Relaxed structures from a DFT study of AlH(CH3)2I adsorbed on Al/Sc-terminated Al3Sc(111)

They can include metastable forms and reference structures, such as a clean host or a free molecule. Learned potentials proposed many of the starting structures, and made any amorphous part.

A slab (Al49C2H7ISc16), relaxed in rev-vdW-DF2 with the first 32 atoms held:
75
Lattice="11.5808 0 0 -5.7904 10.0292 0 0 0 25" pbc="T T F"
Sc 0 0 6
Al 2.895 0 6
Sc 5.79 0 6
Al 8.686 0 6
Al -1.448 2.507 6
Al 1.448 2.507 6
Al 4.343 2.507 6
Al 7.238 2.507 6
Sc -2.895 5.015 6
Al 0 5.015 6
Sc 2.895 5.015 6
Al 5.79 5.015 6
Al -4.343 7.522 6
Al -1.448 7.522 6
Al 1.448 7.522 6
Al 4.343 7.522 6
Al 1.448 0.836 8.364
Al 4.343 0.836 8.364
Al 7.238 0.836 8.364
Al 10.133 0.836 8.364
Sc 0 3.343 8.364
Al 2.895 3.343 8.364
Sc 5.79 3.343 8.364
Al 8.686 3.343 8.364
Al -1.448 5.85 8.364
Al 1.448 5.85 8.364
Al 4.343 5.85 8.364
Al 7.238 5.85 8.364
Sc -2.895 8.358 8.364
Al 0 8.358 8.364
Sc 2.895 8.358 8.364
Al 5.79 8.358 8.364
Sc 2.894 1.685 10.717
Sc 8.693 1.665 10.703
Al 1.451 4.163 10.733
Al 4.374 4.173 10.735
Sc 5.766 6.681 10.709
Al -4.341 9.173 10.732
Al 0.005 1.711 10.774
Al 5.79 1.692 10.812
Al -1.436 4.163 10.782
Al 7.222 4.16 10.806
Al -2.929 6.696 10.753
Sc -0.013 6.673 10.753
Al 2.884 6.723 10.768
Al -1.472 9.205 10.777
Al 1.441 9.193 10.789
Al 4.295 9.169 10.768
Sc 2.938 5.001 13.039
Al -1.474 7.586 13.029
Sc 5.79 10.016 13.044
Al -2.978 10.009 13.149
Al -1.417 2.485 13.21
Al 1.462 2.511 13.245
Al 7.277 2.538 13.237
Al 4.403 2.58 13.196
Al 0.108 4.949 13.182
Sc -2.846 5.037 13.176
Al 1.515 7.499 13.212
Al 7.23 7.532 13.192
Sc -0.032 10.024 13.238
Al 2.916 9.987 13.215
Al 5.82 5.002 13.259
Al 4.336 7.529 13.266
H 4.222 0.962 14.141
H 6.708 0.182 15.374
Al -1.486 8.757 15.436
I -1.365 5.665 15.724
C 0.172 9.706 16.028
H -3.849 8.229 16.39
H 0.77 8.958 16.577
H 5.631 0.448 16.744
C -3.001 8.864 16.685
H -3.357 9.907 16.735
H -2.682 8.568 17.697

A slab (Al49C2H7ISc16), relaxed in rev-vdW-DF2 with the first 32 atoms held:
75
Lattice="11.5808 0 0 -5.7904 10.0292 0 0 0 25" pbc="T T F"
Sc 0 0 6
Al 2.895 0 6
Sc 5.79 0 6
Al 8.686 0 6
Al -1.448 2.507 6
Al 1.448 2.507 6
Al 4.343 2.507 6
Al 7.238 2.507 6
Sc -2.895 5.015 6
Al 0 5.015 6
Sc 2.895 5.015 6
Al 5.79 5.015 6
Al -4.343 7.522 6
Al -1.448 7.522 6
Al 1.448 7.522 6
Al 4.343 7.522 6
Al 1.448 0.836 8.364
Al 4.343 0.836 8.364
Al 7.238 0.836 8.364
Al 10.133 0.836 8.364
Sc 0 3.343 8.364
Al 2.895 3.343 8.364
Sc 5.79 3.343 8.364
Al 8.686 3.343 8.364
Al -1.448 5.85 8.364
Al 1.448 5.85 8.364
Al 4.343 5.85 8.364
Al 7.238 5.85 8.364
Sc -2.895 8.358 8.364
Al 0 8.358 8.364
Sc 2.895 8.358 8.364
Al 5.79 8.358 8.364
Al -0.019 1.688 10.728
Sc 2.892 1.685 10.733
Al 5.804 1.689 10.734
Sc 8.683 1.668 10.716
Sc -0.009 6.696 10.716
Sc 5.791 6.695 10.721
Al -1.423 4.163 10.774
Al 1.429 4.18 10.799
Al 4.349 4.185 10.782
Al 7.197 4.158 10.783
Al -2.899 6.729 10.773
Al 2.89 6.68 10.798
Al -4.316 9.19 10.769
Al -1.483 9.185 10.772
Al 1.472 9.182 10.758
Al 4.309 9.177 10.763
Sc -0.006 0.013 13.046
Sc 5.795 0.01 13.053
Al 1.331 2.491 13.137
Al 4.469 2.507 13.112
Sc -2.9 5.026 13.061
Al 2.882 0.017 13.242
Al -0.056 5.002 13.192
Al 5.824 4.987 13.206
Al 1.455 7.585 13.171
Al 4.337 7.582 13.184
Al -1.449 2.528 13.253
Al 7.254 2.514 13.269
Sc 2.891 4.995 13.259
Al -1.469 7.55 13.281
Al -4.326 7.559 13.279
Al 2.89 10.008 13.265
H 2.724 3.199 14.318
Al 2.669 3.142 16.143
I 2.958 5.786 16.167
H 5.229 2.699 16.305
H 0.077 3.261 16.29
H 4.307 1.186 16.5
H 0.653 1.604 16.6
C 4.318 2.262 16.742
C 0.872 2.67 16.771
H 4.394 2.353 17.839
H 0.813 2.851 17.858

A slab (Al49C2H7ISc16), relaxed in rev-vdW-DF2 with the first 32 atoms held:
75
Lattice="11.5808 0 0 -5.7904 10.0292 0 0 0 25" pbc="T T F"
Sc 0 0 6
Al 2.895 0 6
Sc 5.79 0 6
Al 8.686 0 6
Al -1.448 2.507 6
Al 1.448 2.507 6
Al 4.343 2.507 6
Al 7.238 2.507 6
Sc -2.895 5.015 6
Al 0 5.015 6
Sc 2.895 5.015 6
Al 5.79 5.015 6
Al -4.343 7.522 6
Al -1.448 7.522 6
Al 1.448 7.522 6
Al 4.343 7.522 6
Al 1.448 0.836 8.364
Al 4.343 0.836 8.364
Al 7.238 0.836 8.364
Al 10.133 0.836 8.364
Sc 0 3.343 8.364
Al 2.895 3.343 8.364
Sc 5.79 3.343 8.364
Al 8.686 3.343 8.364
Al -1.448 5.85 8.364
Al 1.448 5.85 8.364
Al 4.343 5.85 8.364
Al 7.238 5.85 8.364
Sc -2.895 8.358 8.364
Al 0 8.358 8.364
Sc 2.895 8.358 8.364
Al 5.79 8.358 8.364
Sc 2.897 1.675 10.718
Sc 8.678 1.668 10.723
Al 1.438 4.159 10.737
Sc -0.014 6.683 10.736
Sc 5.774 6.69 10.712
Al -1.471 9.204 10.726
Al -0.002 1.718 10.782
Al 5.788 1.71 10.761
Al -1.451 4.171 10.779
Al 4.364 4.164 10.759
Al 7.24 4.189 10.799
Al -2.907 6.703 10.804
Al 2.884 6.722 10.771
Al -4.319 9.182 10.773
Al 1.464 9.174 10.768
Al 4.302 9.177 10.773
Sc 5.776 0.001 13.045
Sc 11.567 0.001 13.06
Al 0.066 4.902 13.108
Sc 2.891 5.007 13.054
Al -1.488 7.633 13.14
Al -1.403 2.495 13.203
Al 7.18 2.485 13.182
Al 5.743 4.981 13.173
Al 1.427 7.529 13.242
Al -4.369 7.576 13.186
Al 1.454 2.49 13.272
Al 4.359 2.524 13.265
Sc -2.879 5.03 13.262
Al 4.306 7.529 13.279
Al -2.914 10.017 13.253
Al 2.871 9.999 13.279
H -1.481 6.157 14.342
I 8.095 4.509 16.168
Al -1.48 6.261 16.158
H 0.34 4.412 16.324
H -3.069 8.311 16.288
H 1.062 6.031 16.5
H -1.389 8.794 16.629
C 0.186 5.413 16.754
C -2.137 8 16.784
H 0.164 5.306 17.852
H -2.338 7.941 17.867

A slab (Al49C2H7ISc16), relaxed in rev-vdW-DF2 with the first 32 atoms held:
75
Lattice="11.5808 0 0 -5.7904 10.0292 0 0 0 25" pbc="T T F"
Sc 0 0 6
Al 2.895 0 6
Sc 5.79 0 6
Al 8.686 0 6
Al -1.448 2.507 6
Al 1.448 2.507 6
Al 4.343 2.507 6
Al 7.238 2.507 6
Sc -2.895 5.015 6
Al 0 5.015 6
Sc 2.895 5.015 6
Al 5.79 5.015 6
Al -4.343 7.522 6
Al -1.448 7.522 6
Al 1.448 7.522 6
Al 4.343 7.522 6
Al 1.448 0.836 8.364
Al 4.343 0.836 8.364
Al 7.238 0.836 8.364
Al 10.133 0.836 8.364
Sc 0 3.343 8.364
Al 2.895 3.343 8.364
Sc 5.79 3.343 8.364
Al 8.686 3.343 8.364
Al -1.448 5.85 8.364
Al 1.448 5.85 8.364
Al 4.343 5.85 8.364
Al 7.238 5.85 8.364
Sc -2.895 8.358 8.364
Al 0 8.358 8.364
Sc 2.895 8.358 8.364
Al 5.79 8.358 8.364
Sc 2.893 1.677 10.727
Sc 8.695 1.687 10.711
Al -2.911 6.71 10.739
Sc 0.001 6.701 10.734
Al 2.911 6.698 10.723
Sc 5.784 6.683 10.717
Al 0.003 1.716 10.773
Al 5.795 1.666 10.799
Al -1.417 4.176 10.768
Al 1.415 4.171 10.771
Al 4.369 4.166 10.754
Al 7.205 4.164 10.766
Al -4.316 9.174 10.773
Al -1.462 9.195 10.784
Al 1.459 9.2 10.799
Al 4.305 9.178 10.781
Sc 2.901 5.029 13.047
Sc 0.001 0.012 13.059
Sc 8.679 5.022 13.051
Al -1.581 7.512 13.113
Al 1.562 7.514 13.135
Al 8.726 0 13.197
Al 4.359 2.583 13.165
Al 7.239 2.553 13.192
Al 0.001 5.032 13.242
Al -2.947 9.992 13.196
Al -1.421 2.547 13.275
Al 1.437 2.531 13.286
Al 5.786 4.994 13.265
Al 4.345 7.536 13.264
Al 7.223 7.537 13.257
Sc 0 10.008 13.261
H 0.272 8.235 14.341
I 5.556 0.763 16.161
Al 0.298 8.181 16.159
H -2.218 7.534 16.301
H 2.864 8.531 16.32
H -1.181 6.096 16.485
H 2.438 6.835 16.654
C -1.278 7.165 16.738
C 2.123 7.88 16.808
H -1.366 7.238 17.835
H 2.162 8.081 17.892

A slab (Al49C2H7ISc16), relaxed in rev-vdW-DF2 with the first 32 atoms held:
75
Lattice="11.5808 0 0 -5.7904 10.0292 0 0 0 25" pbc="T T F"
Sc 0 0 6
Al 2.895 0 6
Sc 5.79 0 6
Al 8.686 0 6
Al -1.448 2.507 6
Al 1.448 2.507 6
Al 4.343 2.507 6
Al 7.238 2.507 6
Sc -2.895 5.015 6
Al 0 5.015 6
Sc 2.895 5.015 6
Al 5.79 5.015 6
Al -4.343 7.522 6
Al -1.448 7.522 6
Al 1.448 7.522 6
Al 4.343 7.522 6
Al 1.448 0.836 8.364
Al 4.343 0.836 8.364
Al 7.238 0.836 8.364
Al 10.133 0.836 8.364
Sc 0 3.343 8.364
Al 2.895 3.343 8.364
Sc 5.79 3.343 8.364
Al 8.686 3.343 8.364
Al -1.448 5.85 8.364
Al 1.448 5.85 8.364
Al 4.343 5.85 8.364
Al 7.238 5.85 8.364
Sc -2.895 8.358 8.364
Al 0 8.358 8.364
Sc 2.895 8.358 8.364
Al 5.79 8.358 8.364
Sc 2.883 1.662 10.736
Sc 8.681 1.669 10.729
Al 1.419 4.18 10.741
Sc -0.001 6.694 10.718
Sc 5.781 6.668 10.708
Al -1.449 9.174 10.722
Al -0.008 1.683 10.782
Al 5.781 1.704 10.77
Al -1.417 4.165 10.771
Al 4.36 4.153 10.768
Al 7.201 4.152 10.772
Al -2.901 6.724 10.78
Al 2.892 6.722 10.767
Al -4.342 9.179 10.801
Al 1.471 9.177 10.752
Al 4.351 9.19 10.799
Sc -0.009 10.016 13.045
Al 1.39 2.63 13.112
Sc 2.887 5.018 13.051
Sc 8.676 5.007 13.057
Al -2.829 9.934 13.135
Al 4.33 2.497 13.243
Al -1.439 2.575 13.193
Al 4.308 7.498 13.195
Al 7.253 7.484 13.195
Al 2.837 9.974 13.163
Sc 0.018 0.012 13.26
Al 7.213 2.504 13.287
Al -0.02 5.022 13.259
Al 5.77 4.97 13.273
Al -1.461 7.513 13.264
Al 1.464 7.535 13.265
H 1.702 0.605 14.358
Al 1.757 0.588 16.171
I 4.972 9.925 16.156
H 1.21 3.127 16.322
H -3.214 8.161 16.327
H 2.961 2.843 16.49
H -1.881 9.291 16.669
C 1.965 2.451 16.752
C -2.958 9.112 16.82
H 1.87 2.497 17.85
H -3.124 8.983 17.903
